Relaxed structures: Fm-3m PaN(111) on P6/mmm TiB2(0001)

3 cells of PaN(111) on 4 of TiB2(0001), with [11-2] along [11-20]; the film is strained by +0.1% and +0.1% in the plane and −0.3% along its normal. The learned potential PET-MAD placed the film on the substrate, for up to three pairs of terminations. DFT then relaxed up to 6 Å on each side of the interface, with the rest of the substrate held and the rest of the film rigid, and the same atoms of each slab alone.

The interface (32 B, 15 N, 15 Pa and 16 Ti atoms), relaxed in r2SCAN+rVV10:
78
Lattice="6.0529 0 0 -3.0264 5.2419 0 0 0 40.32" pbc="T T F"
Ti 3.024 0 7.224
Ti 6.05 0 7.224
Ti 1.511 2.621 7.224
Ti 4.537 2.621 7.224
B 1.511 0.873 8.796
B 4.537 0.873 8.796
B -0.002 1.746 8.796
B 3.024 1.746 8.796
B -0.002 3.494 8.796
B 3.024 3.494 8.796
B -1.516 4.367 8.796
B 1.511 4.367 8.796
Ti 3.026 0 10.424
Ti 6.052 0 10.424
Ti 1.512 2.621 10.424
Ti 4.539 2.621 10.424
B 1.513 0.874 12.018
B 4.54 0.874 12.018
B 0 1.747 12.018
B 3.026 1.747 12.018
B 0 3.495 12.018
B 3.026 3.495 12.018
B -1.513 4.368 12.018
B 1.513 4.368 12.018
Ti 0 0 13.627
Ti 3.026 0 13.627
Ti -1.513 2.621 13.627
Ti 1.513 2.621 13.627
B 1.514 0.873 15.235
B 4.538 0.873 15.235
B 0.001 1.747 15.228
B 3.027 1.745 15.235
B 0 3.496 15.235
B 3.026 3.495 15.228
B -1.512 4.369 15.235
B 1.512 4.369 15.234
Ti 1.512 2.622 16.826
Ti 4.54 2.619 16.825
Ti -3.026 5.24 16.826
Ti 3.026 0.001 16.907
B -0.001 1.746 18.315
B 3.027 3.493 18.315
B 1.497 0.879 18.486
B 4.556 0.873 18.484
B 3.025 1.763 18.494
B 0.001 3.482 18.467
B -1.523 4.354 18.479
B 1.522 4.359 18.463
Pa 3.012 0.033 20.621
Pa -0.024 1.804 20.737
Pa 2.999 3.554 20.738
N 0.987 0.059 22.139
N 4.01 1.804 22.134
N 0.986 3.551 22.153
Pa 5.017 0.062 23.564
Pa 1.997 1.804 23.561
Pa -1.032 3.558 23.562
N 3.003 0.059 24.979
N -0.022 1.809 24.985
N 3 3.555 24.985
Pa 0.984 0.06 26.41
Pa 4.011 1.808 26.41
Pa 0.984 3.555 26.41
N 5.021 0.06 27.83
N 1.995 1.808 27.83
N -1.032 3.555 27.83
Pa 3.011 0.056 29.276
Pa -0.016 1.803 29.276
Pa 3.01 3.55 29.276
N 0.991 0.059 30.604
N 4.017 1.806 30.604
N 0.991 3.554 30.604
Pa 5.03 0.051 32.249
Pa 2.003 1.798 32.249
Pa -1.023 3.546 32.249
N 3.011 0.054 33.118
N -0.016 1.801 33.118
N 3.011 3.548 33.118

The strained slab of Fm-3m PaN(111) alone (15 N and 15 Pa atoms), relaxed in r2SCAN+rVV10:
30
Lattice="6.0529 0 0 -3.0264 5.2419 0 0 0 25.6" pbc="T T F"
Pa 3.004 0.182 6.604
Pa -0.022 1.93 6.604
Pa 3.004 3.677 6.604
N 0.982 0.176 7.94
N 4.008 1.924 7.94
N 0.982 3.671 7.94
Pa 5.016 0.174 9.393
Pa 1.99 1.922 9.393
Pa -1.037 3.669 9.393
N 2.997 0.173 10.81
N -0.029 1.92 10.81
N 2.998 3.667 10.81
Pa 0.979 0.17 12.242
Pa 4.005 1.917 12.242
Pa 0.979 3.665 12.242
N 5.016 0.17 13.662
N 1.99 1.917 13.662
N -1.037 3.665 13.662
Pa 3.005 0.165 15.108
Pa -0.021 1.913 15.108
Pa 3.005 3.66 15.108
N 0.986 0.169 16.436
N 4.012 1.916 16.436
N 0.986 3.663 16.436
Pa 5.025 0.161 18.081
Pa 1.998 1.908 18.081
Pa -1.028 3.655 18.081
N 3.005 0.163 18.951
N -0.021 1.911 18.951
N 3.005 3.658 18.951

The interface (32 B, 15 N, 15 Pa and 16 Ti atoms), relaxed in r2SCAN+rVV10:
78
Lattice="6.0529 0 0 -3.0264 5.2419 0 0 0 38.4" pbc="T T F"
B 1.51 0.871 6.564
B 4.537 0.871 6.564
B -0.001 1.745 6.564
B 3.025 1.745 6.564
B -0.003 3.492 6.564
B 3.023 3.492 6.564
B -1.514 4.366 6.564
B 1.512 4.366 6.564
Ti 1.512 2.619 8.06
Ti 4.538 2.619 8.06
Ti -0.002 5.24 8.06
Ti 3.025 5.24 8.06
B 1.513 0.873 9.698
B 4.539 0.873 9.698
B 0 1.746 9.698
B 3.026 1.746 9.698
B 0 3.494 9.698
B 3.026 3.494 9.698
B -1.513 4.367 9.698
B 1.513 4.367 9.698
Ti 0 0 11.299
Ti 3.026 0 11.299
Ti -1.513 2.621 11.299
Ti 1.513 2.621 11.299
B 1.513 0.874 12.909
B 4.54 0.874 12.909
B 0 1.747 12.909
B 3.026 1.747 12.909
B 0 3.495 12.909
B 3.026 3.495 12.909
B -1.513 4.368 12.909
B 1.513 4.368 12.909
Ti 3.028 0.002 14.508
Ti -1.513 2.62 14.53
Ti 1.511 2.621 14.508
Ti -3.026 5.24 14.508
B 1.513 0.874 16.097
B 4.542 0.863 16.14
B 0.008 1.739 16.141
B 3.016 1.744 16.139
B 0.008 3.502 16.14
B 3.015 3.497 16.14
B -1.51 4.379 16.139
B 1.513 4.368 16.097
Ti 3.045 0.033 17.709
Ti 1.478 2.62 17.713
Ti 4.539 2.621 17.675
Ti 3.045 5.208 17.712
N 1.518 0.87 19.086
N 1.513 4.372 19.086
N -1.506 2.619 19.56
Pa -0.483 0.856 20.561
Pa 2.509 2.621 20.559
Pa -0.484 4.386 20.562
N 3.555 0.906 21.971
N 0.476 2.622 21.971
N -2.497 4.336 21.971
Pa 1.518 0.874 23.412
Pa -1.508 2.621 23.423
Pa 1.519 4.369 23.412
N -0.498 0.874 24.845
N 2.528 2.622 24.845
N -0.498 4.369 24.845
Pa 3.535 0.874 26.267
Pa 0.508 2.622 26.267
Pa -2.518 4.369 26.267
N 1.516 0.876 27.667
N -1.51 2.623 27.667
N 1.516 4.37 27.667
Pa -0.491 0.877 29.125
Pa 2.536 2.624 29.125
Pa -0.49 4.371 29.125
N 3.541 0.878 30.599
N 0.514 2.625 30.599
N -2.512 4.373 30.599
Pa 1.528 0.882 31.861
Pa -1.499 2.629 31.861
Pa 1.528 4.377 31.861

The strained slab of Fm-3m PaN(111) alone (15 N and 15 Pa atoms), relaxed in r2SCAN+rVV10:
30
Lattice="6.0529 0 0 -3.0264 5.2419 0 0 0 25.6" pbc="T T F"
N 1.525 0.857 6.737
N -1.501 2.604 6.737
N 1.525 4.351 6.737
Pa -0.492 0.856 7.568
Pa 2.534 2.604 7.568
Pa -0.492 4.351 7.568
N 3.544 0.857 9.028
N 0.517 2.605 9.028
N -2.509 4.352 9.028
Pa 1.526 0.858 10.519
Pa -1.501 2.605 10.519
Pa 1.526 4.353 10.519
N -0.492 0.857 11.935
N 2.535 2.604 11.935
N -0.492 4.352 11.935
Pa 3.542 0.857 13.356
Pa 0.515 2.604 13.356
Pa -2.511 4.352 13.356
N 1.523 0.859 14.757
N -1.504 2.606 14.757
N 1.523 4.353 14.757
Pa -0.484 0.86 16.215
Pa 2.543 2.607 16.215
Pa -0.484 4.354 16.215
N 3.548 0.861 17.689
N 0.521 2.608 17.689
N -2.505 4.355 17.689
Pa 1.535 0.865 18.951
Pa -1.492 2.612 18.951
Pa 1.535 4.359 18.951

The interface (32 B, 15 N, 15 Pa and 16 Ti atoms), relaxed in r2SCAN+rVV10:
78
Lattice="6.0529 0 0 -3.0264 5.2419 0 0 0 40.32" pbc="T T F"
B 1.51 0.871 7.121
B 4.537 0.871 7.121
B -0.001 1.745 7.12
B 3.025 1.745 7.12
B -0.003 3.492 7.121
B 3.023 3.492 7.121
B -1.514 4.366 7.12
B 1.512 4.366 7.12
Ti 1.512 2.619 8.617
Ti 4.538 2.619 8.617
Ti -0.002 5.24 8.617
Ti 3.025 5.24 8.617
B 1.513 0.873 10.254
B 4.539 0.873 10.254
B 0 1.746 10.254
B 3.026 1.746 10.254
B 0 3.494 10.254
B 3.026 3.494 10.254
B -1.513 4.367 10.254
B 1.513 4.367 10.254
Ti 0 0 11.855
Ti 3.026 0 11.855
Ti -1.513 2.621 11.855
Ti 1.513 2.621 11.855
B 1.513 0.874 13.465
B 4.54 0.874 13.465
B 0 1.747 13.465
B 3.026 1.747 13.465
B 0 3.495 13.465
B 3.026 3.495 13.465
B -1.513 4.368 13.465
B 1.513 4.368 13.465
Ti 0.001 0 15.071
Ti 3.026 -0.001 15.069
Ti 1.513 2.622 15.071
Ti 4.539 2.62 15.071
B 1.515 0.875 16.693
B 4.54 0.87 16.693
B 0 1.747 16.691
B 3.023 1.746 16.693
B -0.003 3.496 16.693
B 3.026 3.495 16.691
B -1.511 4.366 16.693
B 1.514 4.371 16.693
Ti 4.518 2.584 18.244
Ti 1.492 2.657 18.245
Ti -2.985 5.241 18.245
Ti 3.027 0.001 18.309
Pa 5.023 0.007 20.905
Pa 2.029 1.736 20.905
Pa -1.001 3.514 20.907
N 3.025 0.004 22.257
N 0 1.75 22.3
N 3.022 3.498 22.3
Pa 1.006 0.002 23.723
Pa 4.033 1.75 23.724
Pa 1.006 3.497 23.723
N 5.049 0.001 25.14
N 2.01 1.755 25.14
N -1.015 3.49 25.142
Pa 3.022 0 26.568
Pa -0.004 1.748 26.568
Pa 3.022 3.495 26.568
N 1.007 0 27.988
N 4.033 1.748 27.988
N 1.007 3.495 27.988
Pa 2.022 1.743 29.434
Pa -1.004 3.49 29.434
Pa 2.022 5.238 29.434
N 0.003 1.746 30.762
N 3.029 3.493 30.762
N 0.003 5.241 30.762
Pa 4.041 1.738 32.407
Pa 1.015 3.486 32.407
Pa -2.011 5.233 32.407
N 2.022 1.741 33.276
N -1.004 3.488 33.276
N 2.022 5.235 33.276
